Relaxed structures: amorphous Al67Sc33 oxynitride with 43% N

A learned potential made each cell by melting and quenching, and DFT then relaxed it at 0 K.

A cell of the glass, with its volume free (Al29N23O30Sc14), relaxed in r2SCAN+rVV10:
96
Lattice="10.374 0 0 0 10.374 0 0 0 10.374" pbc="T T T"
N 10.097 7.648 0.174
N 7.676 9.75 0.275
O 2.808 1.17 0.53
Sc 8.58 5.511 0.586
O 2.266 4.419 0.836
Sc 1.09 6.183 0.924
Sc 4.217 5.093 1.036
O 4.831 3.237 1.085
Al 3.299 8.255 1.13
O 8.795 1.78 1.273
Sc 6.628 2.379 1.253
N 5.003 8.913 1.28
Al 0.21 9.076 1.391
Al 6.481 7.608 1.595
N 7.624 4.137 1.806
O 2.967 6.68 1.907
Al 7.946 10.302 2.04
N 2.005 9.209 2.061
Al 2.554 0.566 2.23
O 10.361 4.667 2.232
O 5.541 6.199 2.25
O 8.08 6.761 2.2
Al 9.085 3.226 2.332
N 6.563 0.945 2.771
Sc 1.869 3.649 2.796
N 9.572 9.811 2.796
O 1.363 1.694 2.884
O 0.334 7.282 2.937
O 6.984 8.802 2.936
Al 5.37 9.748 2.961
O 3.583 4.404 3.268
O 3.914 0.587 3.42
Sc 7.256 5.364 3.36
Sc 8.78 8.069 3.644
Al 1.68 8.305 3.631
Sc 4.162 6.209 3.803
Al 0.381 5.796 3.991
O 4.525 8.374 4.02
Sc 10.18 1.048 4.057
N 8.776 2.68 4.101
Al 7.154 1.605 4.405
O 2.018 6.727 4.625
N 0.956 4.149 4.703
O 5.824 5.44 4.768
N 9.023 5.85 4.797
Al 4.13 1.416 5.003
Al 9.497 4.013 5.243
N 1.865 9.267 5.222
N 5.676 2.326 5.322
Al 3.737 8.88 5.453
O 9.074 8.48 5.6
N 7.514 0.315 5.677
O 2.579 1.942 5.728
Al 5.44 4.061 5.72
Al 2.195 3.727 6.014
O 4.375 0.019 6.2
N 10.291 0.987 6.169
Al 1.735 7.53 6.243
O 3.813 4.426 6.315
Al 1.639 0.432 6.371
Al 8.969 6.923 6.407
Al 8.998 10.02 6.486
N 3.398 7.881 7.004
Sc 6.364 0.962 7.052
N 9.277 3.997 7.081
N 0.309 6.979 7.293
O 6.125 4.193 7.391
Al 9.778 2.196 7.509
O 1.578 4.385 7.539
O 7.767 6.835 7.756
Al 3.788 9.67 7.796
Al 0.092 5.243 7.911
Al 7.711 3.598 8.025
Al 4.357 4.332 8.074
N 2.103 10.233 8.088
N 7.998 1.801 8.18
O 9.326 9.522 8.193
Al 4.1 7.432 8.688
N 5.179 9.045 8.733
N 3.536 2.93 8.815
Al 6.589 5.969 8.848
Sc 0.857 8.485 8.892
N 0.38 2.082 9.076
N 4.749 5.793 9.15
Sc 1.666 3.618 9.414
O 7.591 4.61 9.431
Sc 8.333 8.256 9.433
Al 1.609 0.827 9.541
O 0.112 5.118 9.698
Sc 9.051 0.877 9.783
O 2.665 7.754 9.855
O 5.638 1.194 10.13
Al 4.183 2.134 10.248
Al 5.827 9.817 10.244
O 7.024 6.938 10.328
O 0.466 10.132 10.356

A cell of the glass, with its volume free (Al31N24O33Sc15), relaxed in r2SCAN+rVV10:
103
Lattice="10.5991 0 0 0 10.5991 0 0 0 10.5991" pbc="T T T"
N 4.491 0.705 0.208
Sc 4.542 5.923 0.199
O 7.182 1.397 0.252
O 0.086 3.432 0.39
Al 5.504 2.221 0.53
Sc 2.133 7.996 0.628
O 7.903 4.332 0.944
O 2.95 4.138 1.095
N 8.174 7.509 1.133
Al 9.708 8.562 1.235
Al 1.922 0.433 1.329
O 3.204 6.665 1.542
N 6.389 9.9 1.474
Sc 9.368 5.898 1.563
O 9.122 1.854 1.754
N 0.4 7.312 1.762
Al 4.549 10.19 1.813
Al 7.882 0.571 1.914
Al 0.013 2.786 2.034
N 2.754 9.558 1.987
N 5.511 2.626 2.316
Al 4.252 3.999 2.306
O 5.612 5.269 2.264
Al 7.288 8.556 2.258
Al 6.878 3.953 2.36
N 1.135 1.405 2.635
N 9.174 9.767 2.59
Sc 1.96 5.525 2.703
N 0.356 4.135 3.205
Al 10.447 0.338 3.439
O 7.246 0.904 3.591
Al 5.537 1.416 3.683
N 9.03 6.414 3.675
N 4.458 10.586 3.714
N 3.255 4.123 3.804
Sc 0.046 7.689 3.826
N 6.66 8.301 3.904
Al 2.779 9.693 3.855
N 7.689 3.955 3.978
Sc 6.838 6.245 4.137
Sc 1.81 2.851 4.227
O 1.77 6.724 4.337
O 1.034 9.881 4.539
O 9.465 1.194 4.625
Sc 9.516 4.731 4.632
Al 7.872 2.275 4.73
Al 5.285 9.163 4.745
Sc 8.012 9.841 4.787
O 3.613 8.509 4.932
O 5.942 2.19 5.234
O 4.754 5.926 5.326
Sc 4.61 3.805 5.415
O 9.628 8.56 5.445
Al 3.208 6.852 5.46
O 3.352 2.03 5.838
O 1.29 3.592 6.088
O 7.294 6.46 6.052
N 6.305 9.874 6.113
Al 0.052 9.915 6.271
O 8.38 2.69 6.439
Al 8.865 7.176 6.43
N 9.881 5.684 6.668
O 8.844 10.549 6.743
Sc 5.089 0.875 6.773
O 0.65 1.102 6.775
Al 0.97 5.092 6.922
O 2.29 6.224 6.877
Al 2.048 2.244 7.025
Al 9.521 1.529 7.145
N 5.478 4.082 7.304
Sc 5.77 6.153 7.283
O 4.26 7.573 7.458
Al 7.037 3.083 7.628
Al 7.485 9.596 7.577
N 8.591 8.121 7.948
O 0.47 9.342 7.884
O 6.392 1.501 8.066
O 3.864 10.386 8.119
O 0.597 4.41 8.531
Al 9.518 5.074 8.455
Al 2.858 6.874 8.492
N 2.958 2.535 8.635
Al 4.661 8.862 8.62
Al 4.372 3.785 8.734
O 9.668 1.27 8.923
N 8.168 3.88 8.863
Al 10.294 7.895 8.869
N 6.39 9.326 9.053
O 3.338 5.258 9.177
O 1.35 7.32 9.3
Al 0.212 10.506 9.253
Al 3.232 0.842 9.421
N 6.197 6.245 9.44
O 9.466 6.369 9.666
Sc 7.603 7.631 9.727
O 3.785 7.904 9.871
Sc 1.827 3.806 9.997
Al 6.953 4.673 10
N 1.637 0.425 10.189
O 10.019 9.193 10.219
Sc 8.927 2.564 10.334
N 5.369 3.772 10.271
Al 6.203 10.537 10.34

A cell of the glass, with its volume free (Al29N24O30Sc15), relaxed in r2SCAN+rVV10:
98
Lattice="10.4107 0 0 0 10.4107 0 0 0 10.4107" pbc="T T T"
O 6.763 9.591 0.135
N 9.775 5.941 0.266
Sc 0.416 9.595 0.294
N 5.844 1.753 0.405
O 10.2 2.936 0.405
O 2.344 5.506 0.436
Al 8.758 7.515 0.562
O 7.726 3.849 0.757
Al 7.55 0.847 0.883
N 2.87 2.665 0.872
Al 0.904 6.779 0.913
Sc 5.726 7.453 0.974
Al 6.096 4.338 1.238
Al 9.403 4.394 1.219
O 9.343 0.506 1.55
O 10.149 8.175 1.558
Al 3.448 9.778 1.636
Al 4.506 2.002 1.66
Al 2.312 4.26 1.663
O 7.58 7.603 1.846
Sc 0.535 1.964 2.042
O 4.175 8.226 2.017
N 1.622 10.294 2.046
O 0.672 4.176 2.304
N 5.783 5.778 2.333
O 5.302 3.276 2.61
O 1.544 7 2.605
O 7.123 0.923 2.685
O 8.681 5.054 2.835
N 4.211 0.648 2.872
O 3.033 4.961 3.081
Al 7.406 6.335 3.079
Al 8.751 0.707 3.249
Sc 0.476 8.758 3.343
Sc 3.325 7.267 3.545
Al 4.7 4.702 3.615
Al 2.589 0.341 3.711
N 9.559 2.294 3.661
Sc 0.864 5.556 3.899
O 1.753 1.875 4.149
Al 8.595 3.81 4.107
Sc 5.893 1.47 4.153
O 9.394 9.912 4.325
N 2.395 9.021 4.525
O 10.251 7.317 4.644
O 4.67 6.214 4.683
N 7.529 6.614 4.877
N 7.157 3.348 5.105
Al 0.145 2.225 5.216
O 9.844 4.618 5.196
N 4.206 3.732 5.336
O 6.994 0.367 5.456
Al 2.864 2.493 5.513
N 1.892 6.032 5.579
Al 9.113 6.341 5.632
Al 5.977 6.935 5.641
Al 3.624 9.382 5.879
N 3.643 0.861 6.007
N 5.166 8.468 6.025
Al 8.958 10.218 6.055
Al 5.814 3.898 6.219
O 9.238 1.568 6.386
Sc 3.594 5.537 6.385
Sc 0.972 7.851 6.389
N 1.313 2.642 6.598
Al 7.88 2.678 6.744
Al 6.323 9.675 6.68
O 0.232 9.813 6.664
Sc 0.82 4.789 7.002
O 5.746 5.633 7.061
Sc 1.68 0.598 7.341
N 9.975 6.512 7.259
O 7.959 9.371 7.331
Al 4.709 1.415 7.485
N 6.097 2.599 7.475
O 2.703 9.033 7.457
N 8.686 3.757 8.124
N 2.579 5.247 8.192
N 5.358 10.232 8.174
O 3.375 1.981 8.578
Al 3.998 8.992 8.729
Sc 8.859 5.735 8.807
Al 5.693 6.059 8.887
Sc 9.828 2.224 9.02
Al 7.969 9.764 9.083
O 1.075 0.778 9.352
Sc 6.908 2.959 9.401
N 4.455 7.344 9.379
N 8.21 1.135 9.478
Sc 3.485 3.878 9.464
Al 2.757 6.607 9.477
O 7.208 6.744 9.576
O 9.204 8.742 9.748
N 5.354 4.533 9.902
Al 5.437 0.237 9.96
Al 2.656 1.252 10.061
O 1.618 7.868 10.077
N 3.674 10.139 10.27

A cell of the glass, with its volume free (Al31N24O33Sc15), relaxed in r2SCAN+rVV10:
103
Lattice="10.6112 0 0 0 10.6112 0 0 0 10.6112" pbc="T T T"
O 2.584 10.138 0.113
O 2.388 7.428 0.161
Al 1.246 0.715 0.276
N 10.261 6.992 0.29
Al 7.021 8.964 0.387
N 6.581 2.765 0.602
Al 2.209 3.565 0.743
Al 4.889 1.97 0.832
O 7.736 10.522 0.764
O 8.794 4.654 0.889
Sc 0.539 8.703 0.934
Al 4.029 9.768 1.008
O 8.95 2.078 1.356
O 0.775 4.327 1.374
Al 10.221 5.633 1.51
O 4.485 6.107 1.488
Al 6.377 6.337 1.545
Al 3.018 7.068 1.725
N 3.692 3.055 1.783
O 4.82 0.489 1.876
Al 7.825 3.439 1.917
O 0.875 0.837 1.986
N 6.99 7.967 2
Al 4.705 4.518 2.304
O 3.418 8.687 2.337
Sc 8.857 0.275 2.48
O 9.75 9.069 2.452
N 6.629 4.946 2.862
Al 8.627 7.78 2.867
O 2.022 6.457 2.991
N 9.571 6.204 3.071
Al 5.535 0.445 3.497
O 7.207 10.589 3.553
Al 1.072 0.934 3.691
Al 3.58 2.773 3.697
O 8.558 3.288 3.732
Al 8.405 5.057 3.946
N 3.979 4.514 3.967
O 5.224 2.062 4.117
Al 3.014 9.002 4.116
Sc 6.072 8.34 4.17
O 1.562 9.958 4.266
O 9.995 0.861 4.415
Al 3.103 6.019 4.472
Sc 0.519 6.57 4.485
O 7.898 7.694 4.539
N 4.592 9.832 4.522
Al 5.571 5.161 4.598
N 2.154 2.11 4.661
N 4.881 6.844 4.858
Al 9.05 2.228 5.17
O 2.465 7.639 5.176
O 1.646 5.13 5.329
O 9.229 5.536 5.476
O 10.314 7.999 5.606
Al 5.889 2.353 5.817
Al 1.31 3.459 5.756
N 6.198 4.175 5.928
Al 8.804 7.225 5.924
Sc 0.196 9.906 5.888
N 7.627 1.66 6.269
Al 4.886 10.083 6.313
Al 2.784 1.342 6.387
N 10.224 3.018 6.386
N 4.627 1.279 6.759
Sc 3.888 7.464 6.839
N 6.513 9.254 6.776
Al 7.656 10.602 7.126
N 1.474 0.249 7.181
O 2.202 2.885 7.217
Sc 9.311 4.66 7.34
O 9.304 10.034 7.388
Al 6.146 4.958 7.523
O 8.23 6.739 7.489
N 3.828 9.302 7.661
O 5.602 6.671 7.871
Al 7.867 2.346 8.027
Al 6.912 7.915 7.997
Sc 0.379 1.766 8.147
O 2.908 6.544 8.252
N 7.577 4.135 8.417
O 0.463 8.054 8.383
O 7.028 0.855 8.749
Sc 1.994 9.418 8.681
O 5.013 4.299 8.804
Sc 5.057 0.112 8.853
Sc 3.346 3.056 8.886
O 10.31 4.986 9.016
Al 9.656 9.112 8.95
N 9.221 2.048 9.217
Sc 1.174 6.383 9.402
N 7.959 8.377 9.482
Sc 4.31 6.107 9.688
N 4.267 1.58 9.817
Sc 8.546 6.287 9.83
Al 6.491 4.119 9.94
N 1.406 2.375 10.083
N 0.122 10.083 10.078
O 2.842 4.711 10.154
N 6.496 5.882 10.421
Al 7.929 1.403 10.489
O 5.291 9.224 10.5
Sc 10.102 3.284 10.567

A cell of the glass, with its volume free (Al29N23O30Sc14), relaxed in r2SCAN+rVV10:
96
Lattice="10.3215 0 0 0 10.3215 0 0 0 10.3215" pbc="T T T"
O 0.833 0.444 0.185
Sc 6.614 2.758 0.432
O 0.555 2.942 0.533
Al 7.771 9.996 0.468
N 0.041 5.731 0.66
O 6.124 4.66 0.804
O 4.368 2.292 0.862
Al 3.923 6.382 0.911
Al 8.828 6.882 0.928
Al 9.522 4.12 0.995
O 3.016 4.802 0.973
N 9.006 8.738 0.987
Sc 4.483 0.293 1.374
O 2.538 7.394 1.368
N 7.346 1.065 1.617
Al 1.018 1.505 1.619
Al 1.162 6.394 1.929
Al 3.583 3.45 2.094
O 8.069 6.314 2.374
O 4.876 6.59 2.369
N 2.823 10.242 2.539
Al 2.148 8.573 2.611
N 2.055 2.601 2.692
Sc 6.433 5.424 2.747
Al 9.512 9.252 2.747
Al 8.701 1.983 2.797
N 9.238 3.742 2.764
N 10.134 0.768 2.862
N 0.468 7.939 2.978
O 5.411 9.923 3.236
Al 6.983 0.278 3.292
O 1.889 5.7 3.479
N 4.684 3.825 3.564
O 8.049 9.288 3.831
Sc 0.985 3.912 3.853
Al 3.894 9.634 3.978
Sc 1.763 1.135 4.173
N 7.427 1.784 4.231
Sc 4.076 6.335 4.224
N 2.96 8.037 4.292
Al 8.804 4.699 4.369
Al 6.191 3.116 4.624
Al 0.89 7.139 4.582
N 7.068 4.749 4.823
O 10.15 5.762 4.965
O 5.766 7.236 4.958
Al 3.8 3.645 5.301
O 9.691 3.416 5.355
N 3.212 0.124 5.454
N 2.05 3.084 5.521
Sc 8.858 1.653 5.724
Sc 6.961 8.701 5.675
O 0.452 0.864 5.78
Al 2.679 8.738 5.995
N 5.143 2.552 6.087
N 4.314 5.28 6.141
Al 6.271 5.831 6.127
N 0.909 8.188 6.197
Al 4.475 0.872 6.53
O 8.513 10.007 6.605
Al 10.265 9.678 6.724
Sc 0.508 4.475 6.757
O 7.352 7.161 6.9
Al 1.666 1.831 6.987
N 5.688 9.854 7.019
O 8.238 2.283 7.538
O 3.191 8.002 7.543
Al 5.224 3.489 7.684
O 9.188 5.192 7.737
O 3.262 1.452 7.77
O 0.936 0.211 8.006
N 6.431 4.82 8.01
Sc 3.701 5.907 7.966
Al 1.219 7.574 8.008
Sc 7.148 0.514 8.097
O 1.636 5.827 8.132
Al 8.508 6.768 8.146
N 0.873 3.058 8.168
Al 8.059 3.925 8.27
O 9.708 8.037 8.366
O 3.744 3.791 8.774
Sc 4.838 8.833 8.793
O 5.782 2.113 8.887
Sc 9.926 1.934 9.291
O 8.797 0.17 9.376
Al 4.027 1.912 9.36
Al 2.05 10.11 9.37
O 1.407 8.488 9.533
N 4.732 6.793 9.617
Sc 1.626 4.35 9.708
Al 6.235 5.723 9.674
N 3.754 0.03 9.824
O 7.789 6.599 9.772
Al 10.049 9.179 9.832
O 6.374 9.665 9.809
N 8.423 3.356 10

A cell of the glass, with its volume free (Al31N24O33Sc15), relaxed in r2SCAN+rVV10:
103
Lattice="10.6376 0 0 0 10.6376 0 0 0 10.6376" pbc="T T T"
O 4.929 7.435 0.087
Al 3.65 8.584 0.116
O 10.249 6.633 0.21
Al 0.016 0.617 0.289
Sc 3.351 0.673 0.321
N 0.026 9.424 0.479
O 4.784 5.001 0.614
Al 1.315 6.565 0.739
Al 8.206 2.697 0.827
Al 5.125 3.114 0.785
N 9.33 4.173 0.804
N 1.77 4.779 0.896
O 5.05 1.269 1.047
N 7.152 6.903 1.237
N 7.124 9.851 1.483
Al 5.464 6.406 1.559
N 3.28 9.558 1.64
O 0.72 1.568 1.687
Sc 0.36 3.678 1.95
Sc 8.584 5.701 2.053
Al 6.276 0.626 2.177
Al 0.017 8.772 2.159
N 7.428 2.128 2.424
N 1.247 7.31 2.442
Al 7.458 8.336 2.382
Sc 3.195 4.903 2.483
N 4.628 3.367 2.685
N 4.197 6.704 2.836
Al 2.872 8.038 2.801
N 9.211 7.794 2.937
O 7.119 4.985 3.323
Al 0.839 0.976 3.43
Al 6.338 3.375 3.399
Al 3.678 10.331 3.359
O 0.294 9.928 3.475
N 9.972 4.942 3.553
O 5.34 0.266 3.651
Al 10.628 6.672 3.727
N 1.934 3.855 3.777
O 6.363 8.321 3.817
N 2.591 1.008 4.034
Al 8.338 1.74 3.989
Al 3.397 2.682 3.961
N 10.172 2.028 4.406
Al 4.827 7.552 4.368
N 3.346 8.817 4.444
O 8.117 0.058 4.461
Al 0.335 3.809 4.699
Sc 9.34 8.997 4.747
N 7.213 2.865 5.034
Sc 8.239 4.693 4.998
Sc 6.449 9.899 5.145
O 4.364 2.605 5.44
N 0.075 7.417 5.397
Sc 1.595 8.816 5.798
O 5.232 7.018 5.924
Sc 3.496 0.838 6.118
Al 9.986 1.182 6.105
Al 5.925 2.247 6.232
O 10.193 4.463 6.202
O 10.357 10.098 6.19
N 8.007 8.505 6.348
O 7.725 5.851 6.594
N 5.437 0.35 6.666
Al 6.587 7.37 6.89
O 0.468 2.142 7.039
Sc 9.725 6.738 7.046
O 8.595 1.088 7.241
O 2.069 10.458 7.249
O 2.171 7.726 7.384
O 3.208 2.059 7.748
Sc 8.821 9.72 7.7
Al 10.62 3.732 7.821
N 5.999 3.123 7.858
Al 1.62 1.53 8.244
O 6.045 8.502 8.215
Sc 7.189 4.781 8.254
Al 5.421 10.128 8.337
Al 4.243 3.317 8.37
Al 2.05 6.336 8.447
O 10.412 8.39 8.379
O 0.384 5.52 8.47
O 9.013 3.796 8.647
N 3.25 4.935 8.735
Sc 7.644 1.983 8.816
O 5.853 6.067 8.776
Sc 1.685 9.188 8.816
O 8.459 6.34 9.117
O 1.069 3.076 9.16
O 6.657 0.3 9.309
O 3.924 9.9 9.513
O 1.453 0.564 9.742
O 8.327 8.984 9.68
Al 4.394 5.969 9.754
Al 9.62 5.173 9.882
Sc 6.9 7.513 9.897
Al 2.31 3.933 10.033
N 2.364 7.395 10.043
Al 9.853 8.191 10.074
O 3.716 2.785 10.218
N 8.954 1.254 10.473
O 6.739 3.168 10.54
Al 7.819 10.426 10.611
